Relaxed structures from a DFT study of Mo on Al's site in Al2O3 (R-3c)

They can include metastable forms, forms that only their symmetry keeps from distorting, and reference structures, such as a clean host or a free molecule. Many lattices were held, and may come from another functional. Learned potentials proposed many of the starting structures, and made any amorphous part.

A supercell with the defect (75 Al, 1 Mo and 114 O atoms, charge +3), relaxed in r2SCAN:
190
Lattice="4.7596 10.9917 -4.3321 7.1393 -9.6178 -4.3321 -11.8989 -1.374 -4.3321" pbc="T T T"
Al -0.002 -0.002 -11.071
Al 0.004 -2.747 -10.593
Al -2.376 1.376 -10.585
Al 2.362 1.375 -10.573
O -0.914 -4.127 -9.753
O 1.655 -2.863 -9.752
O 4.035 1.26 -9.753
O -3.108 5.394 -9.753
O -3.102 -5.386 -9.748
O -3.108 -2.862 -9.747
O -0.727 -1.264 -9.748
O 4.036 -1.271 -9.748
O -3.305 0.001 -9.737
O 1.458 -0.003 -9.745
O 6.214 -0.01 -9.743
O -0.733 1.26 -9.737
O -3.106 2.861 -9.747
O 1.648 2.862 -9.737
O -0.923 4.128 -9.748
Al -4.759 -5.499 -8.91
Al 0.021 -5.48 -8.917
Al -2.375 -1.379 -8.944
Al 2.377 -1.379 -8.905
Al 7.145 -1.393 -8.889
Al 0.003 2.75 -8.91
Al -4.757 2.755 -8.944
Al 4.74 2.753 -8.889
Al -2.404 6.88 -8.917
Al -4.761 -8.239 -8.41
Al -2.362 -4.147 -8.446
Al 2.391 -4.118 -8.427
Al -4.76 0 -8.434
Al 0.006 -0.006 -8.427
Al 4.752 -0.004 -8.395
Al 9.527 -0.004 -8.395
Al 2.377 4.118 -8.41
Al -2.367 4.15 -8.446
Al -4.768 8.252 -8.427
O -3.844 -9.622 -7.58
O -6.413 -8.352 -7.579
O -1.694 -8.351 -7.563
O -4.034 -6.76 -7.574
O 0.749 -6.79 -7.601
O -6.214 -5.482 -7.574
O -1.444 -5.517 -7.59
O 3.308 -5.505 -7.588
O -4.009 -4.258 -7.594
O 0.74 -4.254 -7.588
O 5.488 -4.225 -7.58
O -1.641 -2.659 -7.595
O -6.412 -2.615 -7.569
O 3.11 -2.637 -7.584
O 7.872 -2.635 -7.58
O -3.854 -1.386 -7.554
O 0.92 -1.381 -7.585
O 5.685 -1.372 -7.576
O 10.446 -1.376 -7.581
O -6.412 -0.091 -7.553
O -1.668 -0.124 -7.569
O 3.105 -0.114 -7.581
O 7.868 -0.108 -7.582
O -4.011 1.477 -7.553
O 0.716 1.481 -7.574
O 5.491 1.484 -7.582
O 10.245 1.488 -7.576
O -6.198 2.739 -7.569
O 3.301 2.745 -7.58
O 8.059 2.746 -7.583
O -1.446 2.779 -7.594
O -4.016 4.03 -7.595
O 0.732 4.008 -7.574
O 5.488 4.007 -7.576
O -6.403 5.609 -7.586
O -1.64 5.63 -7.59
O 3.115 5.604 -7.58
O 0.94 6.83 -7.563
O -3.825 6.889 -7.588
O -6.41 8.134 -7.584
O -1.633 8.165 -7.602
O -4.026 9.74 -7.588
Al -4.746 -2.82 -6.814
Al -7.209 1.399 -6.814
Al -2.323 1.422 -6.814
Al -7.14 -6.864 -6.749
Al -2.399 -6.858 -6.718
Al 2.371 -6.817 -6.696
Al 0.029 -2.766 -6.75
Al 4.759 -2.745 -6.739
Al 9.525 -2.75 -6.749
Al 2.375 1.371 -6.749
Al 7.139 1.374 -6.738
Al -4.759 5.53 -6.75
Al 0 5.473 -6.718
Al 4.762 5.496 -6.739
Al -2.42 9.584 -6.696
Al -4.763 -5.515 -6.261
Al -0.015 -5.497 -6.254
Al -2.334 -1.473 -6.329
Al -7.248 -1.364 -6.329
Al 2.379 -1.377 -6.261
Al 7.139 -1.378 -6.253
Al -9.534 2.761 -6.261
Al -4.696 2.837 -6.329
Al 0.018 2.755 -6.261
Al 4.756 2.751 -6.253
Al -2.371 6.857 -6.254
Al 7.137 6.873 -6.261
Al 4.769 -5.481 -6.241
Al 2.388 6.855 -6.241
Al 2.38 -9.617 -6.075
O 4.042 -9.726 -5.412
O 1.643 -8.124 -5.411
O 6.41 -8.129 -5.418
O -0.924 -6.872 -5.418
O 3.834 -6.871 -5.421
O -3.114 -5.602 -5.413
O 1.641 -5.607 -5.416
O 6.414 -5.606 -5.404
O -5.491 -3.979 -5.426
O -0.734 -4.011 -5.425
O 4.028 -4.008 -5.413
O 1.452 -2.75 -5.421
O -8.063 -2.73 -5.424
O -3.338 -2.744 -5.405
O 6.218 -2.743 -5.405
O -10.246 -1.48 -5.424
O -0.743 -1.496 -5.424
O 4.029 -1.486 -5.416
O -5.544 -1.417 -5.408
O -3.14 0.029 -5.408
O -7.846 0.141 -5.405
O 1.643 0.107 -5.421
O 6.412 0.114 -5.405
O -10.433 1.376 -5.413
O -5.594 1.388 -5.407
O -0.948 1.356 -5.427
O 3.835 1.376 -5.415
O -7.839 2.623 -5.426
O -3.094 2.603 -5.405
O 1.646 2.633 -5.416
O 6.411 2.634 -5.405
O -5.472 4.226 -5.424
O -0.731 4.225 -5.413
O 4.035 4.231 -5.405
O -3.299 5.492 -5.424
O 1.457 5.492 -5.405
O 6.218 5.498 -5.416
O -0.726 6.758 -5.418
O 4.033 6.761 -5.413
O 1.652 8.36 -5.42
O 6.412 8.361 -5.42
O 3.842 9.627 -5.416
Al 4.773 -8.229 -4.557
Al -2.359 -4.142 -4.567
Al 2.377 -4.117 -4.573
Al -9.547 -0.007 -4.566
Mo -4.759 -0.001 -4.562
Al 0.003 -0.026 -4.585
Al 4.752 -0.001 -4.612
Al -2.372 4.15 -4.566
Al 2.377 4.124 -4.578
Al 4.765 8.244 -4.573
Al 2.379 -6.861 -4.062
Al -4.743 -2.891 -4.057
Al -0.003 -2.759 -4.095
Al 4.752 -2.75 -4.095
Al -7.271 1.431 -4.057
Al 2.349 1.371 -4.114
Al -2.264 1.46 -4.057
Al 0.005 5.495 -4.078
Al 4.762 5.504 -4.095
O 0.92 -4.122 -3.252
O -1.662 -2.86 -3.256
O 3.104 -2.854 -3.253
O 0.706 -1.261 -3.256
O -1.495 -0.001 -3.27
O 3.277 0.003 -3.263
O 0.704 1.261 -3.258
O 3.076 2.855 -3.261
O 3.108 -5.379 -3.249
O -4.053 -1.3 -3.23
O -6.238 0.038 -3.23
O -3.987 1.262 -3.23
O -1.625 2.896 -3.231
O 0.923 4.127 -3.242
O 3.118 5.376 -3.242
Al -2.33 -1.392 -2.364
Al 2.35 -1.39 -2.417
Al 0.021 2.76 -2.386
Al 0.007 0.014 -1.922
